Relaxed structures from a DFT study of the reaction O-WF5* + AlEt3 → O-WEtF4* + AlEt2F (ligand swap with a co-reactant; following O-H* + WF6 → O-WF5* + HF; the grafted W is bonded to one O of the surface) on α-cristobalite SiO2(101) with 4.9 single silanols per nm²

They can include metastable forms and reference structures, such as a clean host or a free molecule. Learned potentials proposed many of the starting structures, and made any amorphous part.

A slab (AlC6F5H30O64Si32W), relaxed in r2SCAN+rVV10 with the first 40 atoms held:
139
Lattice="12.8567 0 0 -2.0524 12.6918 0 0 0 27.5" pbc="T T F"
H 7.08 2.814 6
H 3.353 5.987 6
H -0.375 9.16 6
H 8.755 12.333 6
H 1.73 0.184 6.474
H 10.859 3.357 6.474
H 7.132 6.53 6.474
H 3.405 9.703 6.474
O 5.86 1.102 7.332
O 2.133 4.275 7.332
O 11.262 7.448 7.332
O 7.535 10.621 7.332
Si 6.589 2.542 7.355
Si 2.862 5.715 7.355
Si -0.866 8.888 7.355
Si 8.264 12.061 7.355
Si 2.254 0.294 7.843
O 9.266 0.518 7.774
Si 11.383 3.467 7.843
O 5.539 3.691 7.774
Si 7.656 6.64 7.843
O 1.812 6.864 7.774
Si 3.929 9.813 7.843
O 10.942 10.037 7.774
O 0 2.816 7.898
O 9.129 5.989 7.898
O 5.402 9.162 7.898
O 1.675 12.335 7.898
Si 5.232 0.017 8.345
O 2.383 1.84 8.29
Si 1.505 3.19 8.345
O 11.512 5.013 8.29
Si 10.634 6.363 8.345
O 7.785 8.186 8.29
Si 6.907 9.536 8.345
O 4.058 11.358 8.29
O 7.806 2.577 8.414
O 4.078 5.75 8.414
O 0.351 8.923 8.414
O 9.48 12.096 8.414
Si 9.109 1.723 8.849
Si 10.777 11.239 8.843
O 10.41 2.676 8.864
Si 5.376 4.892 8.856
O 6.68 5.847 8.863
Si 1.645 8.063 8.853
O 2.953 9.015 8.866
O -0.771 12.186 8.867
O 5.262 0.62 9.844
O 1.557 3.836 9.82
O 10.686 7.016 9.815
O 6.916 10.129 9.855
O 1.402 7.489 10.341
O 10.526 10.667 10.329
O 8.942 1.163 10.356
O 5.19 4.315 10.352
O 0.217 2.064 11.189
O 9.269 5.273 11.158
Si 10.041 6.691 11.25
Si 4.654 0.343 11.312
Si 0.932 3.516 11.269
O 5.501 8.454 11.315
Si 6.317 9.845 11.327
O 1.882 11.589 11.315
O -0.142 4.661 11.641
O 8.989 7.86 11.624
O 3.62 1.517 11.688
O 5.33 11.064 11.735
Si -1.74 10.811 11.824
Si 9.498 1.367 11.865
Si 5.703 4.487 11.881
Si 1.925 7.604 11.867
O -0.277 10.142 11.879
O 3.401 6.966 11.974
O 10.964 0.736 12.053
O 7.191 3.883 12.052
Si 12.517 1.063 12.343
O 9.591 2.92 12.29
Si 8.725 4.282 12.326
O 5.801 6.042 12.306
O 2.057 9.146 12.346
O -1.593 12.352 12.277
O 5.856 0.393 12.405
O 2.101 3.548 12.384
O 11.197 6.694 12.373
Si 4.905 7.383 12.389
O 7.505 9.833 12.429
Si 1.221 10.533 12.352
Si 8.853 9.013 12.742
O 8.471 0.573 12.83
Si 3.406 2.687 12.796
O 4.698 3.657 12.836
Si -0.365 5.806 12.768
O 0.921 6.783 12.831
O 10.112 10.007 12.807
Si 5.153 12.288 12.759
O -0.143 1.799 13.78
O 8.884 5.056 13.753
O 1.269 11.267 13.792
O 5.034 7.977 13.884
H 0.695 1.645 14.237
O 3.05 2.05 14.244
H 9.745 4.993 14.191
O -0.74 5.117 14.19
H 8.536 7.307 14.193
O 8.774 8.249 14.208
H 4.311 8.457 14.299
H -0.768 9.013 14.312
O 4.976 11.685 14.281
H -0.384 4.24 14.37
H 3.605 1.349 14.603
H 0.952 10.77 14.556
H 8.223 11.022 14.966
H 10.667 11.695 14.984
C -0.57 9.048 15.388
F 3.353 9.909 15.357
H 0.426 8.615 15.549
H -0.53 10.105 15.677
F 2.989 12.531 15.74
H 11.74 0.193 15.834
H 11.215 7.259 15.924
C 8.85 10.847 15.854
C 10.017 11.842 15.853
Al 9.289 8.915 16.05
W 4.396 11.334 15.987
H 8.452 5.813 16.232
C 11.187 8.329 16.18
F 5.728 10.117 16.322
H 7.041 7.87 16.695
H 8.185 11.086 16.695
H 10.646 11.719 16.739
F 5.438 12.661 16.712
C 8.056 7.787 17.103
C 8.446 6.305 17.211
H 11.45 8.349 17.247
H 9.447 6.181 17.631
F 3.665 11.017 17.654
H 7.76 5.727 17.838
H 7.981 8.21 18.114

A slab (AlC6F5H30O64Si32W), relaxed in r2SCAN+rVV10 with the first 40 atoms held:
139
Lattice="12.8567 0 0 -2.0524 12.6918 0 0 0 27.5" pbc="T T F"
H 7.08 2.814 6
H 3.353 5.987 6
H -0.375 9.16 6
H 8.755 12.333 6
H 1.73 0.184 6.474
H 10.859 3.357 6.474
H 7.132 6.53 6.474
H 3.405 9.703 6.474
O 5.86 1.102 7.332
O 2.133 4.275 7.332
O 11.262 7.448 7.332
O 7.535 10.621 7.332
Si 6.589 2.542 7.355
Si 2.862 5.715 7.355
Si -0.866 8.888 7.355
Si 8.264 12.061 7.355
Si 2.254 0.294 7.843
O 9.266 0.518 7.774
Si 11.383 3.467 7.843
O 5.539 3.691 7.774
Si 7.656 6.64 7.843
O 1.812 6.864 7.774
Si 3.929 9.813 7.843
O 10.942 10.037 7.774
O 0 2.816 7.898
O 9.129 5.989 7.898
O 5.402 9.162 7.898
O 1.675 12.335 7.898
Si 5.232 0.017 8.345
O 2.383 1.84 8.29
Si 1.505 3.19 8.345
O 11.512 5.013 8.29
Si 10.634 6.363 8.345
O 7.785 8.186 8.29
Si 6.907 9.536 8.345
O 4.058 11.358 8.29
O 7.806 2.577 8.414
O 4.078 5.75 8.414
O 0.351 8.923 8.414
O 9.48 12.096 8.414
Si 10.777 11.239 8.844
Si 9.109 1.723 8.85
O 10.41 2.676 8.863
Si 5.376 4.892 8.856
O 6.68 5.847 8.863
Si 1.644 8.063 8.852
O 2.952 9.015 8.866
O -0.771 12.187 8.866
O 5.26 0.619 9.845
O 1.552 3.835 9.82
O 10.688 7.012 9.816
O 6.916 10.13 9.854
O 1.398 7.49 10.341
O 10.531 10.668 10.33
O 8.942 1.169 10.36
O 5.189 4.315 10.353
O 0.204 2.072 11.195
O 9.259 5.278 11.166
Si 10.035 6.696 11.248
Si 4.645 0.345 11.311
Si 0.923 3.522 11.269
O 5.491 8.457 11.306
Si 6.308 9.847 11.323
O 1.862 11.596 11.312
O -0.148 4.671 11.636
O 8.987 7.873 11.603
O 3.616 1.526 11.682
O 5.322 11.07 11.724
Si -1.746 10.817 11.831
Si 9.487 1.372 11.873
Si 5.696 4.492 11.883
Si 1.918 7.607 11.867
O -0.285 10.146 11.902
O 3.393 6.966 11.976
O 10.954 0.743 12.068
O 7.183 3.889 12.064
O 9.58 2.925 12.3
Si 8.716 4.29 12.337
O 5.795 6.049 12.3
O 2.053 9.151 12.342
O -1.602 12.36 12.277
O 5.843 0.387 12.409
Si 12.508 1.07 12.351
O 2.092 3.554 12.384
O 11.187 6.699 12.375
Si 4.898 7.389 12.384
O 7.492 9.831 12.429
Si 1.218 10.538 12.358
Si 8.845 9.016 12.732
O 8.455 0.576 12.831
Si 3.397 2.692 12.793
O 4.687 3.666 12.836
Si -0.374 5.812 12.768
O 0.912 6.79 12.831
O 10.096 10.018 12.806
Si 5.142 12.284 12.76
O -0.146 1.8 13.789
O 8.876 5.068 13.764
O 1.287 11.272 13.799
O 5.028 7.994 13.874
H 0.702 1.662 14.232
O 3.038 2.048 14.237
H 9.741 5.011 14.193
O -0.748 5.118 14.187
H 8.534 7.287 14.159
O 8.774 8.229 14.186
H 4.29 8.433 14.307
H -0.827 8.889 14.3
O 4.969 11.665 14.277
H -0.394 4.24 14.364
H 3.58 1.333 14.586
H 1.045 10.757 14.576
H 8.164 10.985 15.007
H 10.611 11.657 14.989
C -0.627 8.983 15.372
F 3.337 9.891 15.362
H 0.374 8.569 15.552
H -0.596 10.055 15.599
F 3.028 12.491 15.81
H 11.699 0.146 15.869
C 8.809 10.799 15.88
C 9.976 11.794 15.869
H 11.174 7.216 16.013
Al 9.241 8.861 16.039
W 4.433 11.28 15.99
C 11.14 8.298 16.208
F 5.745 10.022 16.246
H 7.008 7.675 16.463
H 8.16 11.03 16.736
H 10.62 11.66 16.743
F 5.518 12.573 16.712
H 8.326 6.661 16.997
C 7.963 7.7 17.005
H 11.407 8.381 17.271
F 3.763 10.938 17.678
C 7.701 8.125 18.457
H 7.289 9.136 18.507
H 6.995 7.467 18.974
H 8.62 8.129 19.05

A slab (AlC6F5H30O64Si32W), relaxed in r2SCAN+rVV10 with the first 40 atoms held:
139
Lattice="12.8567 0 0 -2.0524 12.6918 0 0 0 27.5" pbc="T T F"
H 7.08 2.814 6
H 3.353 5.987 6
H -0.375 9.16 6
H 8.755 12.333 6
H 1.73 0.184 6.474
H 10.859 3.357 6.474
H 7.132 6.53 6.474
H 3.405 9.703 6.474
O 5.86 1.102 7.332
O 2.133 4.275 7.332
O 11.262 7.448 7.332
O 7.535 10.621 7.332
Si 6.589 2.542 7.355
Si 2.862 5.715 7.355
Si -0.866 8.888 7.355
Si 8.264 12.061 7.355
Si 2.254 0.294 7.843
O 9.266 0.518 7.774
Si 11.383 3.467 7.843
O 5.539 3.691 7.774
Si 7.656 6.64 7.843
O 1.812 6.864 7.774
Si 3.929 9.813 7.843
O 10.942 10.037 7.774
O 0 2.816 7.898
O 9.129 5.989 7.898
O 5.402 9.162 7.898
O 1.675 12.335 7.898
Si 5.232 0.017 8.345
O 2.383 1.84 8.29
Si 1.505 3.19 8.345
O 11.512 5.013 8.29
Si 10.634 6.363 8.345
O 7.785 8.186 8.29
Si 6.907 9.536 8.345
O 4.058 11.358 8.29
O 7.806 2.577 8.414
O 4.078 5.75 8.414
O 0.351 8.923 8.414
O 9.48 12.096 8.414
Si 9.104 1.721 8.843
O 10.409 2.671 8.866
Si 5.38 4.892 8.853
O 6.68 5.849 8.864
Si 1.65 8.067 8.854
O 2.954 9.021 8.863
Si 10.775 11.237 8.851
O -0.773 12.188 8.866
O 5.285 0.638 9.834
O 1.517 3.801 9.845
O 10.668 7.006 9.82
O 6.93 10.16 9.833
O 8.881 1.138 10.33
O 5.21 4.306 10.35
O 10.538 10.668 10.343
O 1.456 7.519 10.359
O 9.255 5.29 11.208
O 1.788 11.622 11.212
Si 4.631 0.336 11.27
O 0.125 2.111 11.28
Si 0.899 3.533 11.315
Si 10.019 6.717 11.264
O 5.539 8.463 11.279
Si 6.313 9.878 11.293
O 3.599 1.52 11.636
O 8.981 7.899 11.623
O -0.102 4.728 11.719
O 5.282 11.078 11.651
Si 9.45 1.327 11.83
Si 5.729 4.495 11.875
Si 1.962 7.686 11.89
Si 11.072 10.809 11.863
O 10.898 0.643 11.969
O -0.307 10.171 11.967
O 7.201 3.877 12.091
O 3.435 7.057 12.058
O 9.595 2.879 12.233
O 5.815 6.048 12.285
O 2.072 9.241 12.339
Si 1.204 10.598 12.328
O -1.647 12.358 12.313
O 5.787 0.346 12.409
Si 12.415 1.044 12.364
O 2.099 3.515 12.409
Si 8.749 4.252 12.353
O 11.18 6.726 12.381
Si 4.969 7.421 12.395
O 7.486 9.921 12.4
Si 3.434 2.687 12.734
Si 5.107 12.258 12.724
O 8.406 0.567 12.812
O 4.693 3.678 12.818
Si -0.351 5.906 12.812
O 0.92 6.902 12.834
Si 8.781 9.024 12.775
O 10.071 10.001 12.84
O 1.307 11.412 13.74
O 12.528 1.763 13.805
O 8.961 4.933 13.813
O 5.074 8.069 13.871
H 3.376 0.952 14.188
O 3.292 1.921 14.203
H 9.841 4.851 14.206
O 8.44 8.329 14.199
O 4.953 11.579 14.216
O -0.715 5.326 14.277
H 5.933 8.114 14.305
H 3.079 5.541 14.431
H 8.781 7.445 14.369
H 1.584 10.917 14.519
H -0.047 1.278 14.588
H -0.026 4.875 14.79
H 1.333 3.773 14.962
H 5.534 4.923 15.151
H 1.761 6.332 15.279
C 2.533 5.563 15.379
H 1.318 0.214 15.494
F 3.118 10.075 15.478
H 5.765 2.415 15.622
C 1.991 4.176 15.75
F 3.183 12.619 15.787
W 4.461 11.281 15.959
Al 3.309 2.711 16.068
C 5.793 4.509 16.13
H 3.237 5.919 16.132
H 6.884 4.546 16.214
F 5.626 9.871 16.158
C 5.24 3.089 16.316
H 0.434 1.436 16.448
C 1.187 0.639 16.5
F 5.711 12.481 16.572
H 1.367 4.246 16.653
H 5.389 5.198 16.876
C 2.514 1.182 17.051
H -1.3 12.533 17.11
H 3.225 0.356 17.156
H 5.53 2.72 17.31
F 3.902 11.091 17.712
H 2.341 1.526 18.08

A slab (AlC6F5H30O64Si32W), relaxed in r2SCAN+rVV10 with the first 40 atoms held:
139
Lattice="12.8567 0 0 -2.0524 12.6918 0 0 0 27.5" pbc="T T F"
H 7.08 2.814 6
H 3.353 5.987 6
H -0.375 9.16 6
H 8.755 12.333 6
H 1.73 0.184 6.474
H 10.859 3.357 6.474
H 7.132 6.53 6.474
H 3.405 9.703 6.474
O 5.86 1.102 7.332
O 2.133 4.275 7.332
O 11.262 7.448 7.332
O 7.535 10.621 7.332
Si 6.589 2.542 7.355
Si 2.862 5.715 7.355
Si -0.866 8.888 7.355
Si 8.264 12.061 7.355
Si 2.254 0.294 7.843
O 9.266 0.518 7.774
Si 11.383 3.467 7.843
O 5.539 3.691 7.774
Si 7.656 6.64 7.843
O 1.812 6.864 7.774
Si 3.929 9.813 7.843
O 10.942 10.037 7.774
O 0 2.816 7.898
O 9.129 5.989 7.898
O 5.402 9.162 7.898
O 1.675 12.335 7.898
Si 5.232 0.017 8.345
O 2.383 1.84 8.29
Si 1.505 3.19 8.345
O 11.512 5.013 8.29
Si 10.634 6.363 8.345
O 7.785 8.186 8.29
Si 6.907 9.536 8.345
O 4.058 11.358 8.29
O 7.806 2.577 8.414
O 4.078 5.75 8.414
O 0.351 8.923 8.414
O 9.48 12.096 8.414
Si 9.104 1.721 8.841
O 10.41 2.67 8.866
Si 5.381 4.893 8.853
O 6.68 5.85 8.864
Si 1.648 8.066 8.857
O 2.955 9.018 8.864
Si 10.776 11.237 8.851
O -0.774 12.19 8.866
O 5.289 0.64 9.833
O 1.518 3.799 9.845
O 10.667 7.015 9.816
O 6.927 10.161 9.834
O 8.875 1.133 10.325
O 10.556 10.661 10.342
O 5.22 4.31 10.352
O 1.439 7.524 10.363
O 9.294 5.29 11.223
O 1.821 11.604 11.215
Si 4.645 0.329 11.27
O 0.135 2.119 11.305
Si 0.909 3.539 11.319
Si 10.039 6.726 11.27
O 5.568 8.45 11.289
Si 6.327 9.874 11.301
O 3.599 1.503 11.635
O 8.993 7.897 11.643
O -0.091 4.735 11.717
O 5.287 11.062 11.676
Si 9.462 1.317 11.818
O 10.909 0.625 11.933
Si 5.75 4.49 11.875
Si 1.974 7.671 11.888
Si 11.096 10.806 11.86
O 3.448 7.037 12.005
O -0.28 10.175 11.975
O 7.227 3.88 12.081
O 9.617 2.868 12.221
O 5.825 6.039 12.304
Si 1.234 10.588 12.338
O -1.625 12.358 12.301
O 5.805 0.354 12.403
Si 12.417 1.03 12.359
O 2.12 3.525 12.402
Si 8.777 4.244 12.354
O 11.218 6.759 12.368
Si 4.97 7.408 12.388
O 2.09 9.222 12.353
O 7.507 9.928 12.399
Si 3.448 2.684 12.72
Si 5.119 12.259 12.73
O 8.426 0.56 12.809
O 4.722 3.652 12.808
Si -0.337 5.91 12.814
Si 8.8 9.033 12.784
O 10.096 10.003 12.839
O 0.961 6.875 12.858
O 1.347 11.408 13.747
O 12.495 1.709 13.823
O 8.987 4.901 13.824
O 5.004 8.065 13.861
H 3.304 0.949 14.165
O 3.29 1.921 14.19
H 9.875 4.838 14.203
O 8.463 8.364 14.22
O 4.963 11.616 14.238
O -0.732 5.322 14.266
H 8.849 7.509 14.432
H 5.822 8.095 14.366
H 1.68 10.947 14.526
H -0.117 1.184 14.592
H -0.054 4.826 14.759
H 4.722 5.197 15.003
H 1.96 4.749 15.076
H 0.837 3.389 15.264
H 1.343 0.053 15.393
F 3.103 10.465 15.747
H 5.655 2.943 15.771
C 1.639 3.952 15.762
Al 3.136 2.667 16.043
C 4.998 4.987 16.041
W 4.704 11.389 16.04
F 5.79 0.274 16.093
F 5.61 9.784 16.077
H 6.005 5.392 16.191
C 1.273 0.364 16.445
C 4.906 3.487 16.362
F 6.255 12.291 16.442
H 0.445 1.078 16.539
H 4.319 5.576 16.663
H 3.389 0.232 16.865
C 2.59 0.981 16.937
H 0.323 5.266 16.98
H -1.078 12.163 17.002
C 1.149 4.555 17.089
H 5.208 3.321 17.404
H 1.954 5.089 17.6
H 0.806 3.774 17.774
F 4.381 11.23 17.853
H 2.504 1.177 18.013

A slab (F5H15O64Si32W), relaxed in r2SCAN+rVV10 with the first 40 atoms held:
117
Lattice="12.8567 0 0 -2.0524 12.6918 0 0 0 27.5" pbc="T T F"
H 7.08 2.814 6
H 3.353 5.987 6
H -0.375 9.16 6
H 8.755 12.333 6
H 1.73 0.184 6.474
H 10.859 3.357 6.474
H 7.132 6.53 6.474
H 3.405 9.703 6.474
O 5.86 1.102 7.332
O 2.133 4.275 7.332
O 11.262 7.448 7.332
O 7.535 10.621 7.332
Si 6.589 2.542 7.355
Si 2.862 5.715 7.355
Si -0.866 8.888 7.355
Si 8.264 12.061 7.355
Si 2.254 0.294 7.843
O 9.266 0.518 7.774
Si 11.383 3.467 7.843
O 5.539 3.691 7.774
Si 7.656 6.64 7.843
O 1.812 6.864 7.774
Si 3.929 9.813 7.843
O 10.942 10.037 7.774
O 0 2.816 7.898
O 9.129 5.989 7.898
O 5.402 9.162 7.898
O 1.675 12.335 7.898
Si 5.232 0.017 8.345
O 2.383 1.84 8.29
Si 1.505 3.19 8.345
O 11.512 5.013 8.29
Si 10.634 6.363 8.345
O 7.785 8.186 8.29
Si 6.907 9.536 8.345
O 4.058 11.358 8.29
O 7.806 2.577 8.414
O 4.078 5.75 8.414
O 0.351 8.923 8.414
O 9.48 12.096 8.414
Si 9.109 1.722 8.847
Si 10.775 11.236 8.85
O 10.409 2.677 8.864
Si 5.378 4.892 8.854
O 6.679 5.849 8.863
Si 1.649 8.064 8.855
O 2.952 9.021 8.865
O -0.774 12.188 8.866
O 5.245 0.637 9.836
O 1.54 3.828 9.826
O 10.673 7.016 9.816
O 6.91 10.17 9.832
O 5.2 4.308 10.349
O 10.528 10.657 10.335
O 8.943 1.15 10.35
O 1.454 7.491 10.352
O 0.154 2.119 11.244
O 9.223 5.336 11.203
Si 4.591 0.395 11.289
Si 0.897 3.558 11.276
Si 10.008 6.752 11.256
O 5.5 8.505 11.293
Si 6.291 9.912 11.297
O 1.761 11.671 11.285
O 3.591 1.605 11.65
O -0.149 4.74 11.622
O 8.984 7.948 11.603
O 5.277 11.122 11.671
Si 11.073 10.818 11.85
Si 9.468 1.381 11.865
Si 5.7 4.514 11.878
Si 1.947 7.666 11.887
O -0.317 10.161 11.957
O 10.924 0.744 12.112
O 7.177 3.901 12.101
O 3.422 7.051 12.086
O 9.579 2.942 12.245
O 5.814 6.077 12.255
O 2.055 9.225 12.304
O -1.626 12.374 12.253
O 5.784 0.423 12.393
Si 12.481 1.077 12.375
O 2.059 3.599 12.401
Si 8.716 4.304 12.35
O 11.17 6.753 12.38
Si 4.956 7.439 12.398
O 7.471 9.948 12.398
Si 1.19 10.588 12.351
Si 5.09 12.324 12.716
O 8.403 0.616 12.819
Si 3.38 2.748 12.785
O 4.667 3.724 12.838
Si -0.376 5.881 12.751
O 0.906 6.863 12.832
Si 8.773 9.06 12.764
O 10.057 10.042 12.841
O -0.156 1.743 13.843
O 8.926 5.002 13.808
O 1.292 11.301 13.802
O 5.083 8.069 13.883
H 0.736 1.675 14.21
O 3.034 2.089 14.225
H 9.82 4.943 14.172
O -0.746 5.189 14.177
O 8.434 8.337 14.177
O 4.893 11.691 14.232
H 8.737 7.431 14.302
H 5.965 8.166 14.26
H -0.32 4.355 14.397
H 3.64 1.446 14.611
H 1.541 10.768 14.562
F 5.183 0.299 15.64
F 3.087 10.393 15.754
W 4.413 11.678 15.999
F 7.721 0.274 16.394
F 5.589 10.331 16.421
F 3.878 11.794 17.769

A slab (F5H15O64Si32W), relaxed in r2SCAN+rVV10 with the first 40 atoms held:
117
Lattice="12.8567 0 0 -2.0524 12.6918 0 0 0 27.5" pbc="T T F"
H 7.08 2.814 6
H 3.353 5.987 6
H -0.375 9.16 6
H 8.755 12.333 6
H 1.73 0.184 6.474
H 10.859 3.357 6.474
H 7.132 6.53 6.474
H 3.405 9.703 6.474
O 5.86 1.102 7.332
O 2.133 4.275 7.332
O 11.262 7.448 7.332
O 7.535 10.621 7.332
Si 6.589 2.542 7.355
Si 2.862 5.715 7.355
Si -0.866 8.888 7.355
Si 8.264 12.061 7.355
Si 2.254 0.294 7.843
O 9.266 0.518 7.774
Si 11.383 3.467 7.843
O 5.539 3.691 7.774
Si 7.656 6.64 7.843
O 1.812 6.864 7.774
Si 3.929 9.813 7.843
O 10.942 10.037 7.774
O 0 2.816 7.898
O 9.129 5.989 7.898
O 5.402 9.162 7.898
O 1.675 12.335 7.898
Si 5.232 0.017 8.345
O 2.383 1.84 8.29
Si 1.505 3.19 8.345
O 11.512 5.013 8.29
Si 10.634 6.363 8.345
O 7.785 8.186 8.29
Si 6.907 9.536 8.345
O 4.058 11.358 8.29
O 7.806 2.577 8.414
O 4.078 5.75 8.414
O 0.351 8.923 8.414
O 9.48 12.096 8.414
Si 9.109 1.722 8.847
Si 10.775 11.236 8.85
O 10.409 2.678 8.864
Si 5.378 4.892 8.854
O 6.679 5.849 8.863
Si 1.649 8.064 8.855
O 2.952 9.021 8.865
O -0.774 12.188 8.866
O 5.248 0.635 9.838
O 1.539 3.828 9.826
O 10.668 7.016 9.817
O 6.914 10.168 9.832
O 8.944 1.148 10.349
O 10.531 10.658 10.335
O 5.201 4.31 10.351
O 1.451 7.492 10.352
O 0.146 2.125 11.245
O 9.217 5.342 11.209
Si 4.59 0.394 11.289
Si 0.893 3.562 11.276
Si 10.004 6.756 11.258
O 5.497 8.508 11.293
Si 6.289 9.915 11.294
O 1.755 11.673 11.283
O 3.592 1.607 11.646
O -0.15 4.746 11.62
O 8.982 7.953 11.607
O 5.275 11.129 11.654
Si 9.464 1.382 11.864
Si 5.697 4.518 11.881
Si 1.944 7.668 11.886
Si 11.071 10.823 11.851
O -0.32 10.164 11.967
O 10.919 0.745 12.115
O 7.173 3.904 12.108
O 3.419 7.051 12.082
O 9.575 2.943 12.239
O -1.627 12.38 12.249
O 5.81 6.081 12.259
O 2.054 9.227 12.302
O 5.777 0.416 12.401
Si 12.477 1.081 12.375
O 2.055 3.6 12.4
Si 8.713 4.305 12.354
O 11.167 6.757 12.38
Si 4.951 7.443 12.398
O 7.465 9.953 12.399
Si 1.189 10.59 12.353
Si 5.088 12.32 12.712
O 8.396 0.619 12.817
Si 3.377 2.749 12.78
O 4.662 3.727 12.839
Si -0.378 5.886 12.751
O 0.904 6.868 12.833
Si 8.769 9.068 12.767
O 10.051 10.052 12.841
O -0.16 1.744 13.844
O 8.928 4.995 13.814
O 1.298 11.302 13.805
O 5.066 8.076 13.882
H 0.734 1.679 14.208
O 3.027 2.081 14.219
H 9.825 4.942 14.172
O -0.75 5.192 14.175
O 8.431 8.352 14.182
O 4.908 11.663 14.217
H 8.74 7.45 14.318
H 5.941 8.186 14.271
H -0.316 4.364 14.402
H 3.609 1.405 14.582
H 1.576 10.767 14.555
F 3.128 10.235 15.647
F 5.241 0.132 15.791
W 4.471 11.483 15.986
F 5.652 10.096 16.237
F 7.794 0.028 16.477
F 3.986 11.409 17.772

A slab (C2F4H20O64Si32W), relaxed in r2SCAN+rVV10 with the first 40 atoms held:
123
Lattice="12.8567 0 0 -2.0524 12.6918 0 0 0 27.5" pbc="T T F"
H 7.08 2.814 6
H 3.353 5.987 6
H -0.375 9.16 6
H 8.755 12.333 6
H 1.73 0.184 6.474
H 10.859 3.357 6.474
H 7.132 6.53 6.474
H 3.405 9.703 6.474
O 5.86 1.102 7.332
O 2.133 4.275 7.332
O 11.262 7.448 7.332
O 7.535 10.621 7.332
Si 6.589 2.542 7.355
Si 2.862 5.715 7.355
Si -0.866 8.888 7.355
Si 8.264 12.061 7.355
Si 2.254 0.294 7.843
O 9.266 0.518 7.774
Si 11.383 3.467 7.843
O 5.539 3.691 7.774
Si 7.656 6.64 7.843
O 1.812 6.864 7.774
Si 3.929 9.813 7.843
O 10.942 10.037 7.774
O 0 2.816 7.898
O 9.129 5.989 7.898
O 5.402 9.162 7.898
O 1.675 12.335 7.898
Si 5.232 0.017 8.345
O 2.383 1.84 8.29
Si 1.505 3.19 8.345
O 11.512 5.013 8.29
Si 10.634 6.363 8.345
O 7.785 8.186 8.29
Si 6.907 9.536 8.345
O 4.058 11.358 8.29
O 7.806 2.577 8.414
O 4.078 5.75 8.414
O 0.351 8.923 8.414
O 9.48 12.096 8.414
Si 9.11 1.722 8.845
Si 10.775 11.236 8.849
O 10.408 2.678 8.864
Si 5.378 4.891 8.854
O 6.679 5.849 8.863
Si 1.65 8.065 8.857
O 2.953 9.021 8.864
O -0.774 12.187 8.866
O 5.242 0.646 9.831
O 1.545 3.829 9.825
O 10.667 7.013 9.819
O 6.904 10.173 9.832
O 8.949 1.141 10.345
O 5.208 4.303 10.35
O 10.519 10.655 10.33
O 1.463 7.498 10.358
O 0.164 2.119 11.244
O 9.226 5.333 11.218
Si 4.595 0.39 11.285
Si 0.908 3.557 11.278
Si 10.011 6.749 11.263
O 5.52 8.495 11.299
Si 6.297 9.909 11.3
O 1.79 11.653 11.277
O -0.139 4.737 11.625
O 8.988 7.941 11.622
O 3.586 1.588 11.657
O 5.273 11.106 11.692
Si 11.087 10.813 11.837
Si 9.483 1.369 11.856
Si 5.705 4.503 11.881
Si 1.956 7.672 11.894
O -0.303 10.154 11.915
O 10.939 0.736 12.105
O 7.183 3.891 12.112
O 3.431 7.054 12.095
O 9.588 2.93 12.237
O -1.609 12.369 12.239
O 5.817 6.065 12.261
O 2.064 9.227 12.322
O 5.803 0.439 12.372
Si 12.497 1.069 12.369
O 2.069 3.594 12.403
Si 8.724 4.29 12.356
O 11.178 6.749 12.381
Si 4.967 7.432 12.403
O 7.486 9.96 12.39
Si 1.192 10.587 12.352
Si 5.095 12.326 12.718
O 8.425 0.6 12.815
Si 3.384 2.733 12.793
O 4.676 3.706 12.838
Si -0.366 5.881 12.751
O 0.916 6.861 12.835
Si 8.784 9.072 12.767
O 10.078 10.04 12.838
O -0.141 1.724 13.842
O 8.946 4.963 13.825
O 1.214 11.312 13.791
O 5.108 8.06 13.889
H 0.754 1.659 14.205
O 3.04 2.082 14.235
H 9.858 4.943 14.151
O -0.743 5.187 14.177
H 5.998 8.174 14.245
O 8.426 8.378 14.191
O 4.879 11.749 14.25
H 6.74 2.064 14.364
H -0.302 4.362 14.401
H 8.783 7.502 14.368
H 3.628 1.417 14.619
H 1.637 10.913 14.56
C 6.853 2.258 15.431
H 7.548 3.095 15.538
F 4.931 0.285 15.567
H 8.35 0.736 15.842
H 5.884 2.579 15.815
F 2.917 10.597 15.85
W 4.349 11.841 16
C 7.346 1.043 16.188
F 5.792 10.804 16.492
H 7.412 1.24 17.261
F 3.974 11.953 17.812
